Relaxed structures from a DFT study of N on O's site in a stack of amorphous Ta2O5 between TiN(001) electrodes

They can include metastable forms and reference structures, such as a clean host or a free molecule. Learned potentials proposed many of the starting structures, and made any amorphous part.

A periodic cell (N66O99Ta40Ti65), relaxed in r2SCAN:
270
Lattice="10.79 0 0 0 10.79 0 -0.1678 -0.109 26.7477" pbc="T T T"
Ti 10.09 0.845 0.032
N 1.399 1.331 0.01
N 3.055 3.797 0.02
Ti 5.115 4.234 0.027
N 0.569 5.464 0.042
Ti 2.698 5.821 0.009
Ti 8.456 9.26 0.029
Ti 5.958 0.045 0.073
N 8.03 0.474 0.061
Ti 7.632 2.556 0.068
N 7.194 4.644 0.06
N 4.704 6.281 0.075
Ti 6.686 6.639 0.062
Ti 0.14 7.539 0.058
Ti 4.25 8.394 0.088
Ti 1.776 10.108 0.078
N 3.864 10.455 0.118
Ti 9.685 3.004 2.026
Ti 8.865 7.096 2.021
Ti 6.337 8.799 2.046
N 10.1 0.904 2.109
Ti 1.393 1.323 2.145
N 3.459 1.735 2.103
Ti 5.542 2.126 2.107
N 7.608 2.554 2.127
N 0.976 3.396 2.084
Ti 3.04 3.798 2.146
N 5.124 4.212 2.113
Ti 7.202 4.624 2.136
N 9.273 5.05 2.104
Ti 0.559 5.466 2.109
N 2.63 5.872 2.107
Ti 4.695 6.278 2.149
N 6.774 6.709 2.085
N 0.144 7.541 2.119
Ti 2.216 7.951 2.095
N 8.437 9.191 2.076
Ti 10.507 9.617 2.112
N 1.79 10.036 2.131
N 5.952 0.07 2.15
Ti 8.032 0.485 2.156
N 4.279 8.37 2.154
Ti 3.862 10.465 2.163
N 8.025 0.479 4.241
Ti 10.098 0.894 4.24
N 1.381 1.315 4.227
N 5.536 2.138 4.236
Ti 7.62 2.556 4.213
N 9.685 2.978 4.195
Ti 0.954 3.386 4.231
N 3.04 3.803 4.222
Ti 5.118 4.219 4.24
N 7.199 4.635 4.216
N 0.549 5.47 4.249
Ti 2.628 5.879 4.246
N 4.703 6.297 4.234
Ti 6.775 6.722 4.201
N 8.854 7.122 4.196
Ti 0.124 7.548 4.194
N 2.208 7.953 4.23
N 6.368 8.78 4.224
Ti 8.438 9.189 4.199
Ti 1.782 10.024 4.218
Ti 5.957 0.057 4.267
Ti 3.462 1.735 4.26
Ti 9.274 5.052 4.265
Ti 4.301 8.366 4.257
N 10.506 9.609 4.263
N 3.871 10.444 4.274
Ti 8.023 0.47 6.33
Ti 1.377 1.308 6.309
Ti 9.677 2.985 6.334
Ti 3.013 3.804 6.303
N 5.115 4.226 6.317
Ti 7.217 4.642 6.298
Ti 4.706 6.321 6.328
Ti 8.837 7.121 6.349
N 0.132 7.534 6.344
N 1.793 10.023 6.331
N 5.956 0.053 6.374
N 10.098 0.894 6.37
N 3.453 1.735 6.354
Ti 5.55 2.126 6.362
N 7.619 2.555 6.353
N 0.952 3.392 6.359
N 9.261 5.053 6.351
Ti 0.527 5.484 6.394
N 2.624 5.88 6.369
N 6.777 6.715 6.356
Ti 2.21 7.946 6.353
N 4.29 8.365 6.398
Ti 6.377 8.787 6.37
N 8.436 9.19 6.378
Ti 10.514 9.58 6.447
Ti 3.875 10.433 6.39
Ti 5.131 4.309 8.335
N 7.181 4.625 8.35
Ti 6.087 0.02 8.444
N 1.377 1.325 8.41
Ti 3.331 1.848 8.398
N 9.684 2.971 8.449
N 3.017 3.813 8.379
Ti 9.189 5.036 8.446
Ti 2.667 5.853 8.436
N 8.835 7.123 8.423
N 2.216 7.937 8.42
Ti 1.769 10.01 8.417
N 8.04 0.484 8.452
Ti 10.086 0.95 8.466
N 5.536 2.159 8.455
Ti 7.711 2.582 8.46
Ti 0.929 3.334 8.451
N 4.689 6.288 8.47
Ti 6.758 6.715 8.542
Ti 0.155 7.521 8.474
Ti 4.303 8.272 8.508
N 6.375 8.768 8.493
Ti 8.395 9.149 8.547
N 10.487 9.61 8.492
N 3.872 10.455 8.511
N 0.545 5.438 8.577
O 3.55 1.69 10.418
O 4.933 4.077 10.366
O 5.778 0.254 10.471
Ta 5.671 2.216 10.526
O 7.447 2.708 10.453
O 6.703 6.329 10.467
Ta 10.656 9.475 10.548
O 1.794 9.999 10.507
Ta 3.661 10.536 10.515
N 9.287 5.084 10.564
O 0.224 7.508 10.589
O 10.392 0.805 10.665
O 0.871 3.426 10.662
Ta 0.371 5.535 10.7
O 2.548 5.642 10.676
O 4.266 8.671 10.697
O 8.657 9.25 10.714
Ta 4.062 5.113 11.684
Ta 7.792 5.509 11.69
Ta 0.414 2.037 11.897
O 5.396 2.054 12.433
O 4.561 6.733 12.4
O 8.295 7.13 12.458
O 4.277 10.578 12.525
O 1.496 0.701 12.649
O 6.131 4.627 12.56
O 10.355 9.406 12.579
O 0.244 5.345 12.66
Ta 8.367 9.002 12.718
Ta 4.317 8.583 12.762
O 6.354 9.249 12.798
O 9.749 2.554 12.977
O 2.443 8.816 12.983
O 8.017 0.228 13.129
O 3.425 4.11 13.066
Ta 6.035 0.499 13.266
O 1.252 3.169 13.613
O 8.411 4.637 13.616
Ta 1.136 9.962 13.877
Ta 10.432 4.285 14.098
O 7.099 2.253 14.247
Ta 6.613 4.205 14.389
O 10.386 0.303 14.562
O 4.481 8.224 14.622
O 8.716 8.643 14.563
Ta 8.827 1.286 14.711
Ta 2.734 3.841 14.895
O 6.099 6.029 14.862
O 0.537 8.468 14.947
O 5.493 0.119 14.979
O 10.02 5.992 15.073
O 4.923 3.636 15.276
O 3.351 5.642 15.329
O 2.148 10.567 15.337
O 9.513 2.959 15.531
O 0.967 4.279 15.681
Ta 9.875 7.654 15.772
O 2.902 2.226 15.866
Ta 4.695 6.853 15.905
O 7.89 0.318 15.977
O 7.182 4.187 16.423
O 8.133 7.389 16.828
Ta 6.089 10.626 16.839
Ta 2.187 0.814 16.956
O 0.528 1.627 16.959
O 5.461 8.767 16.98
O 5.807 1.732 17.221
Ta 10.389 3.381 17.338
Ta 5.542 3.541 17.317
O 3.351 7.378 17.28
O 5.68 5.888 17.423
O 4.11 -0.06 17.486
O 9.299 4.98 17.536
O -0.028 7.794 17.538
Ta 7.631 5.884 17.695
O 3.705 3.882 17.774
O 1.896 9.772 17.894
Ta 3.695 8.912 18.227
O 1.024 4.08 18.301
O 7.25 10.467 18.361
O 10.096 10.255 18.45
O 9.524 2.655 18.8
O 2.348 1.591 18.863
Ta 0.473 8.809 19.048
O 6.101 3.715 19.115
Ta 2.597 3.759 19.298
O 7.814 6.415 19.51
O 2.447 8.195 19.731
O 4.983 8.924 19.656
Ta 8.614 10.354 19.67
O 2.774 5.428 20.005
O 9.441 8.581 20.002
O 0.379 7.09 20.274
O 6.037 1.065 20.375
O 1.061 10.385 20.366
O 3.849 2.82 20.514
O 9.752 4.839 20.532
Ta 2.148 0.986 20.732
O 9.245 0.981 20.728
Ta 9.304 6.644 20.704
Ta 9.434 2.923 20.782
O 1.228 2.968 20.812
Ta 5.739 2.892 20.942
O 7.383 9.6 20.943
Ta 5.551 10.088 21.009
O 3.682 0.05 21.13
O 7.689 3.171 21.133
Ta 2.188 6.862 21.24
O 5.607 4.527 22.075
O 3.826 6.52 22.139
O 1.124 5.438 22.23
O 8.88 6.83 22.481
O 1.513 1.332 22.62
O 10 3.003 22.64
O 5.521 1.971 22.678
O 1.847 8.072 22.678
O 5.463 9.224 22.67
O 10.352 9.821 22.726
Ta 1.356 3.662 22.792
O 3.123 3.915 23.036
Ta 4.643 5.345 23.436
Ta 0.47 0.113 23.712
O 5.866 6.677 24.214
Ta 5.388 1.907 24.534
Ta 9.02 6.941 24.482
O 7.876 8.539 24.473
Ta 5.897 8.757 24.487
Ta 9.334 3.015 24.625
O 0.676 3.415 24.608
O 9.011 4.99 24.573
Ta 2.111 7.798 24.57
O 9.926 1.044 24.694
O 7.493 2.465 24.685
O 2.825 6.028 24.653
O 0.051 7.379 24.662
O 5.85 -0.041 24.761
O 3.575 1.585 24.776
O 5.104 3.938 24.75
O 3.961 8.444 24.752
O 1.604 9.802 24.764
N 8.675 7.025 26.6
N 6.158 8.647 26.634
Ti 3.249 1.6 26.675
N 5.392 2.017 26.731
N 9.531 2.879 26.666
Ti 0.888 3.328 26.706
Ti 9.086 4.954 26.718
N 2.037 7.844 26.704
N 10.325 9.514 26.744

A periodic cell (N66O99Ta40Ti65), relaxed in r2SCAN:
270
Lattice="10.79 0 0 0 10.79 0 -0.1678 -0.109 26.7477" pbc="T T T"
Ti 10.087 0.831 0.023
N 1.396 1.321 -0.003
N 3.052 3.785 0.005
Ti 5.114 4.218 0.018
N 7.193 4.632 0.048
N 0.567 5.455 0.039
Ti 2.69 5.805 -0.001
Ti 6.684 6.625 0.035
Ti 0.134 7.529 0.037
Ti 8.451 9.248 0.009
Ti 5.952 0.036 0.066
N 8.028 0.462 0.05
Ti 7.627 2.546 0.059
N 4.701 6.266 0.066
Ti 4.25 8.382 0.082
Ti 1.774 10.101 0.072
N 3.862 10.444 0.105
Ti 9.683 2.992 2.013
Ti 8.864 7.087 1.986
Ti 6.339 8.783 2.044
N 5.951 0.058 2.132
Ti 8.032 0.475 2.14
N 10.098 0.894 2.097
Ti 1.389 1.313 2.133
N 3.457 1.724 2.085
Ti 5.541 2.115 2.1
N 7.607 2.545 2.113
N 0.975 3.387 2.074
Ti 3.037 3.787 2.129
N 5.122 4.201 2.098
Ti 7.202 4.618 2.126
N 9.271 5.041 2.096
Ti 0.551 5.459 2.107
N 2.627 5.861 2.091
Ti 4.695 6.269 2.133
N 6.773 6.698 2.071
N 0.139 7.53 2.118
Ti 2.207 7.938 2.09
N 4.276 8.359 2.14
N 8.435 9.179 2.066
Ti 10.503 9.603 2.1
N 1.786 10.025 2.119
Ti 3.858 10.454 2.147
Ti 5.954 0.048 4.235
N 8.023 0.469 4.218
Ti 10.097 0.883 4.226
N 1.379 1.305 4.213
Ti 3.457 1.725 4.237
N 5.533 2.129 4.218
Ti 7.625 2.545 4.194
N 9.684 2.969 4.182
Ti 0.951 3.374 4.217
N 3.039 3.792 4.206
Ti 5.12 4.211 4.217
N 7.199 4.624 4.201
N 0.549 5.458 4.238
Ti 2.624 5.866 4.222
N 4.699 6.286 4.21
Ti 6.782 6.714 4.206
N 8.852 7.11 4.196
Ti 0.118 7.536 4.221
N 2.205 7.942 4.216
Ti 4.288 8.354 4.236
N 6.364 8.771 4.202
Ti 8.442 9.177 4.205
Ti 1.776 10.013 4.198
Ti 9.272 5.048 4.253
N 10.506 9.599 4.254
N 3.866 10.435 4.256
N 5.945 0.052 6.344
Ti 8.014 0.461 6.301
Ti 1.382 1.297 6.292
N 3.451 1.727 6.335
Ti 5.537 2.124 6.327
N 7.615 2.541 6.328
Ti 9.684 2.975 6.319
N 0.954 3.377 6.342
Ti 3.017 3.784 6.284
N 5.113 4.214 6.296
Ti 7.217 4.617 6.273
N 9.27 5.039 6.348
Ti 4.697 6.298 6.296
N 6.768 6.702 6.308
N 0.135 7.522 6.344
Ti 2.2 7.938 6.329
Ti 6.361 8.789 6.325
N 1.79 10.013 6.319
N 10.096 0.886 6.352
Ti 0.538 5.463 6.368
N 2.623 5.867 6.357
Ti 8.845 7.111 6.379
N 4.28 8.355 6.371
N 8.435 9.185 6.353
Ti 10.521 9.579 6.441
Ti 3.865 10.433 6.369
Ti 5.141 4.285 8.325
N 7.182 4.609 8.334
Ti 6.043 0.015 8.422
N 8.033 0.469 8.427
Ti 10.09 0.942 8.445
N 1.374 1.313 8.401
Ti 3.337 1.831 8.39
N 5.53 2.156 8.43
Ti 7.703 2.537 8.449
N 9.688 2.954 8.44
Ti 0.94 3.331 8.425
N 3.023 3.794 8.357
Ti 9.196 4.948 8.438
N 4.679 6.276 8.442
Ti 6.665 6.703 8.392
Ti 0.25 7.508 8.441
N 2.221 7.926 8.426
N 6.351 8.78 8.422
Ti 8.351 9.232 8.444
Ti 1.77 10.027 8.415
N 0.582 5.43 8.55
Ti 2.704 5.83 8.453
N 8.816 7.113 8.521
Ti 4.28 8.28 8.484
N 10.486 9.59 8.507
N 3.868 10.447 8.487
O 4.97 4.087 10.345
O 5.761 0.247 10.425
O 3.559 1.688 10.386
O 7.475 2.539 10.389
O 6.727 6.584 10.371
Ta 5.68 2.227 10.529
N 9.387 5.186 10.485
O 1.796 9.967 10.515
Ta 3.68 10.528 10.51
O 2.606 5.595 10.62
Ta 8.494 6.901 10.609
O 0.134 7.485 10.586
O 8.651 9.03 10.65
Ta 10.665 9.574 10.557
O 10.362 0.782 10.698
O 0.856 3.4 10.69
Ta 0.49 5.475 10.735
O 4.276 8.682 10.695
Ta 4.14 5.059 11.77
Ta 0.38 2.076 11.99
O 5.371 2.041 12.406
O 4.436 6.758 12.409
O 8.409 7.205 12.523
O 4.277 10.586 12.513
O 1.484 0.7 12.627
O 10.309 9.424 12.58
O 5.876 4.593 12.691
O 0.286 5.337 12.664
Ta 4.295 8.6 12.8
O 6.348 9.261 12.884
O 9.659 2.603 12.973
O 2.417 8.849 13.02
Ta 8.37 9.013 12.966
O 7.995 0.272 13.118
O 3.289 4.083 13.071
Ta 6.026 0.527 13.299
O 1.16 3.115 13.653
O 8.455 4.643 13.916
Ta 1.118 10.013 13.906
Ta 10.383 4.345 14.135
O 7.049 2.285 14.248
Ta 6.657 4.315 14.319
O 10.359 0.371 14.518
Ta 8.791 1.364 14.704
O 4.449 8.255 14.653
O 8.677 8.707 14.743
Ta 2.725 3.864 14.925
O 6.128 6.103 14.919
O 5.452 0.148 15.003
O 0.466 8.586 15.029
O 10.146 6.077 15.104
O 3.331 5.674 15.322
O 2.147 10.604 15.344
O 4.901 3.688 15.352
O 9.541 2.947 15.581
O 0.966 4.28 15.71
O 2.901 2.242 15.896
Ta 4.688 6.866 15.923
Ta 9.923 7.661 15.926
O 7.865 0.363 15.964
O 7.176 4.2 16.525
Ta 6.091 10.65 16.847
O 8.152 7.398 16.89
Ta 2.189 0.833 16.983
O 0.535 1.638 17.009
O 5.455 8.787 16.997
O 5.81 1.734 17.26
Ta 5.519 3.544 17.265
O 3.341 7.396 17.303
Ta 10.388 3.407 17.363
O 4.109 -0.044 17.503
O 9.325 5.02 17.534
O 5.664 5.934 17.461
O 0.054 7.739 17.625
Ta 7.611 5.875 17.72
O 3.689 3.922 17.803
O 1.905 9.776 17.917
Ta 3.709 8.928 18.236
O 1.019 4.089 18.353
O 7.279 10.461 18.355
O 10.12 10.236 18.454
O 9.489 2.684 18.809
O 2.36 1.603 18.889
O 6.047 3.737 19.141
Ta 0.508 8.833 19.12
Ta 2.605 3.767 19.315
O 7.813 6.384 19.545
O 5.002 8.953 19.672
Ta 8.628 10.355 19.668
O 2.473 8.206 19.767
O 2.794 5.431 20.048
O 9.441 8.577 20.012
O 6.017 1.082 20.328
O 0.394 7.114 20.334
O 1.086 10.401 20.389
O 3.815 2.797 20.563
O 9.773 4.842 20.557
O 9.277 0.982 20.718
Ta 9.308 6.642 20.72
Ta 2.175 1.013 20.765
Ta 9.435 2.925 20.788
O 1.215 2.971 20.843
Ta 5.738 2.908 20.886
O 7.399 9.652 20.969
Ta 5.559 10.118 21.017
O 3.693 0.059 21.178
O 7.69 3.158 21.151
Ta 2.208 6.868 21.255
O 5.606 4.517 22.077
O 3.842 6.533 22.177
O 1.129 5.451 22.261
O 8.863 6.827 22.49
O 1.519 1.33 22.645
O 5.535 1.936 22.656
O 10.002 3.001 22.653
O 1.863 8.092 22.685
O 5.477 9.206 22.667
O 10.359 9.817 22.719
Ta 1.354 3.675 22.802
O 3.126 3.922 23.051
Ta 4.653 5.327 23.436
Ta 0.471 0.104 23.716
O 5.893 6.659 24.24
Ta 5.398 1.891 24.493
Ta 9.009 6.933 24.489
O 7.881 8.546 24.481
Ta 5.895 8.739 24.47
Ta 9.331 3.008 24.615
O 0.671 3.413 24.615
O 9.005 4.979 24.574
Ta 2.102 7.786 24.565
O 9.92 1.037 24.688
O 7.49 2.45 24.678
O 5.114 3.915 24.747
O 2.806 6.017 24.67
O 0.049 7.368 24.653
O 5.849 -0.055 24.76
O 3.582 1.575 24.764
O 3.963 8.424 24.751
O 1.604 9.791 24.768
N 8.671 7.014 26.603
N 6.153 8.637 26.625
Ti 3.252 1.591 26.652
N 5.392 2.004 26.722
N 9.526 2.871 26.654
Ti 0.885 3.314 26.697
Ti 9.085 4.949 26.717
N 2.036 7.835 26.704
N 10.321 9.502 26.732

A periodic cell (N66O99Ta40Ti65), relaxed in r2SCAN:
270
Lattice="10.79 0 0 0 10.79 0 -0.1678 -0.109 26.7477" pbc="T T T"
Ti 10.092 0.846 0.03
N 1.399 1.329 0.01
N 3.056 3.793 0.021
Ti 5.118 4.229 0.023
N 0.569 5.465 0.049
Ti 2.695 5.823 0.01
Ti 0.142 7.535 0.046
Ti 8.455 9.257 0.032
N 10.493 9.619 0.001
Ti 5.956 0.044 0.077
N 8.031 0.472 0.063
Ti 7.635 2.552 0.069
N 7.194 4.643 0.065
N 4.704 6.277 0.081
Ti 6.684 6.638 0.062
Ti 4.25 8.391 0.091
Ti 1.775 10.103 0.08
N 3.864 10.453 0.124
Ti 9.688 2.998 2.024
Ti 8.868 7.097 2.016
N 10.101 0.901 2.11
Ti 1.393 1.319 2.149
N 3.461 1.731 2.102
Ti 5.543 2.123 2.113
N 7.61 2.552 2.13
N 0.978 3.393 2.08
Ti 3.041 3.795 2.143
N 5.125 4.209 2.114
Ti 7.203 4.621 2.141
N 9.273 5.048 2.104
Ti 0.559 5.462 2.12
N 2.631 5.869 2.108
N 6.777 6.707 2.088
N 0.143 7.539 2.126
Ti 2.209 7.948 2.093
Ti 6.338 8.796 2.057
N 8.437 9.189 2.082
Ti 10.507 9.616 2.11
N 1.79 10.033 2.135
N 5.954 0.067 2.153
Ti 8.034 0.483 2.159
Ti 4.698 6.275 2.155
N 4.279 8.368 2.157
Ti 3.864 10.463 2.167
N 8.028 0.474 4.248
Ti 10.098 0.887 4.245
N 1.381 1.311 4.231
N 5.538 2.135 4.24
Ti 7.624 2.55 4.219
N 9.686 2.975 4.199
Ti 0.955 3.38 4.23
N 3.042 3.8 4.22
Ti 5.121 4.216 4.245
N 7.2 4.632 4.221
N 0.552 5.462 4.234
Ti 2.628 5.878 4.24
N 4.705 6.295 4.239
Ti 6.781 6.722 4.207
N 8.855 7.119 4.202
Ti 0.124 7.544 4.235
N 2.209 7.949 4.235
N 6.369 8.776 4.232
Ti 8.438 9.188 4.203
Ti 1.783 10.019 4.223
Ti 5.96 0.053 4.271
Ti 3.465 1.73 4.262
Ti 9.273 5.049 4.257
Ti 4.3 8.363 4.263
N 10.507 9.607 4.264
N 3.873 10.44 4.277
Ti 8.036 0.465 6.34
Ti 1.37 1.296 6.31
Ti 9.679 2.974 6.339
Ti 3.017 3.799 6.298
N 5.118 4.223 6.321
Ti 7.226 4.64 6.304
Ti 0.525 5.479 6.341
Ti 4.708 6.315 6.329
N 1.793 10.018 6.336
N 5.959 0.05 6.383
N 10.099 0.89 6.384
N 3.455 1.732 6.357
Ti 5.558 2.128 6.364
N 7.623 2.551 6.359
N 0.954 3.388 6.351
N 9.272 5.048 6.363
N 2.622 5.876 6.375
N 6.778 6.711 6.365
Ti 8.836 7.119 6.359
N 0.134 7.522 6.361
Ti 2.212 7.944 6.362
N 4.293 8.361 6.409
Ti 6.38 8.778 6.376
N 8.439 9.186 6.39
Ti 3.87 10.431 6.397
Ti 10.519 9.58 6.455
Ti 5.122 4.308 8.337
N 1.383 1.324 8.394
Ti 3.329 1.843 8.4
N 9.691 2.972 8.45
Ti 0.941 3.375 8.445
N 3.023 3.809 8.366
N 7.194 4.622 8.351
N 8.836 7.11 8.432
N 2.22 7.929 8.428
Ti 1.767 9.998 8.421
Ti 6.088 0.018 8.454
N 8.045 0.482 8.461
Ti 10.093 0.953 8.522
N 5.544 2.16 8.454
Ti 7.711 2.589 8.468
Ti 9.232 5.037 8.486
Ti 2.628 5.843 8.459
N 4.681 6.283 8.47
Ti 0.166 7.464 8.47
Ti 4.304 8.261 8.528
N 6.378 8.761 8.499
N 10.495 9.579 8.546
N 3.865 10.45 8.514
N 0.553 5.435 8.565
Ti 6.771 6.703 8.562
Ti 8.395 9.149 8.581
O 3.56 1.693 10.404
O 4.923 4.066 10.355
O 5.778 0.259 10.458
Ta 5.67 2.218 10.544
O 7.445 2.728 10.456
O 0.958 3.381 10.546
O 6.671 6.301 10.454
O 0.213 7.513 10.54
O 1.788 10.018 10.517
Ta 3.655 10.538 10.528
O 10.374 0.84 10.621
N 9.32 5.084 10.59
Ta 10.666 9.414 10.597
O 2.52 5.602 10.673
O 4.262 8.682 10.684
O 8.649 9.253 10.708
Ta 0.394 5.258 11.076
Ta 4.071 5.131 11.675
Ta 7.784 5.492 11.685
Ta 0.34 2.107 11.907
O 5.392 2.055 12.435
O 4.544 6.762 12.388
O 8.243 7.129 12.427
O 4.264 10.595 12.513
O 6.105 4.633 12.556
O 10.321 9.402 12.584
O 1.363 0.713 12.697
Ta 8.33 8.999 12.728
Ta 4.292 8.596 12.786
O 6.322 9.261 12.814
O 0.463 5.76 12.887
O 2.428 8.845 12.983
O 9.673 2.371 13.091
O 3.426 4.146 13.051
O 7.994 0.206 13.162
Ta 6.028 0.508 13.306
O 1.288 3.144 13.546
O 8.41 4.603 13.507
Ta 10.42 4.249 13.915
Ta 1.104 9.97 13.904
O 7.078 2.243 14.264
Ta 6.603 4.199 14.389
O 8.688 8.594 14.543
O 4.472 8.232 14.633
O 10.346 0.221 14.672
Ta 8.843 1.29 14.733
Ta 2.693 3.835 14.876
O 6.116 6.033 14.851
O 0.527 8.427 14.927
O 5.434 0.135 14.994
O 9.935 5.946 15.055
O 4.936 3.642 15.266
O 3.361 5.638 15.318
O 2.145 10.556 15.352
O 9.508 2.968 15.532
O 0.969 4.247 15.63
Ta 9.867 7.598 15.741
O 2.907 2.224 15.846
Ta 4.688 6.834 15.894
O 7.838 0.29 15.973
O 7.192 4.201 16.41
Ta 6.102 10.637 16.847
O 8.137 7.408 16.853
Ta 2.195 0.82 16.951
O 0.545 1.649 16.962
O 5.467 8.789 16.996
O 5.812 1.747 17.231
Ta 10.404 3.422 17.287
Ta 5.548 3.552 17.305
O 3.361 7.392 17.271
O 5.677 5.889 17.414
O 4.103 -0.042 17.498
O -0.012 7.757 17.53
O 9.3 4.999 17.556
Ta 7.632 5.896 17.7
O 3.716 3.881 17.777
O 1.9 9.771 17.9
Ta 3.707 8.925 18.219
O 1.049 4.117 18.261
O 10.102 10.24 18.435
O 7.253 10.488 18.387
O 9.568 2.686 18.783
O 2.347 1.605 18.874
Ta 0.472 8.787 19.013
O 6.113 3.736 19.108
Ta 2.589 3.755 19.284
O 7.803 6.413 19.524
O 2.461 8.184 19.727
O 4.99 8.94 19.663
Ta 8.63 10.352 19.669
O 2.766 5.42 20.02
O 9.433 8.569 19.988
O 0.381 7.098 20.289
O 6.02 1.081 20.36
O 1.067 10.376 20.368
O 3.862 2.844 20.513
O 9.764 4.851 20.536
Ta 2.141 0.978 20.732
O 9.274 0.986 20.709
Ta 9.298 6.649 20.707
Ta 9.455 2.929 20.751
O 1.22 2.973 20.812
Ta 5.749 2.906 20.915
O 7.392 9.636 20.966
Ta 5.554 10.106 21.007
O 3.684 0.059 21.145
O 7.705 3.165 21.103
Ta 2.192 6.869 21.222
O 5.627 4.529 22.081
O 3.828 6.518 22.144
O 1.122 5.443 22.24
O 8.872 6.832 22.488
O 1.506 1.329 22.62
O 10 3.011 22.637
O 5.536 1.972 22.671
O 1.861 8.074 22.679
O 5.463 9.222 22.671
O 10.347 9.813 22.73
Ta 1.352 3.672 22.785
O 3.125 3.92 23.036
Ta 4.642 5.338 23.423
Ta 0.468 0.108 23.709
O 5.866 6.678 24.22
Ta 5.396 1.907 24.516
Ta 9.014 6.943 24.482
O 7.872 8.542 24.48
Ta 5.891 8.75 24.472
Ta 9.338 3.016 24.609
O 0.674 3.419 24.608
O 9.006 4.989 24.581
Ta 2.103 7.794 24.562
O 9.925 1.045 24.691
O 7.495 2.463 24.686
O 2.815 6.027 24.664
O 0.049 7.377 24.657
O 5.85 -0.043 24.768
O 3.581 1.583 24.776
O 5.105 3.933 24.754
O 3.959 8.443 24.762
O 1.602 9.801 24.767
N 8.674 7.022 26.604
N 6.154 8.646 26.636
Ti 3.252 1.599 26.666
N 5.395 2.015 26.732
N 9.531 2.882 26.656
Ti 0.886 3.324 26.699
Ti 9.087 4.957 26.728
N 2.039 7.843 26.709
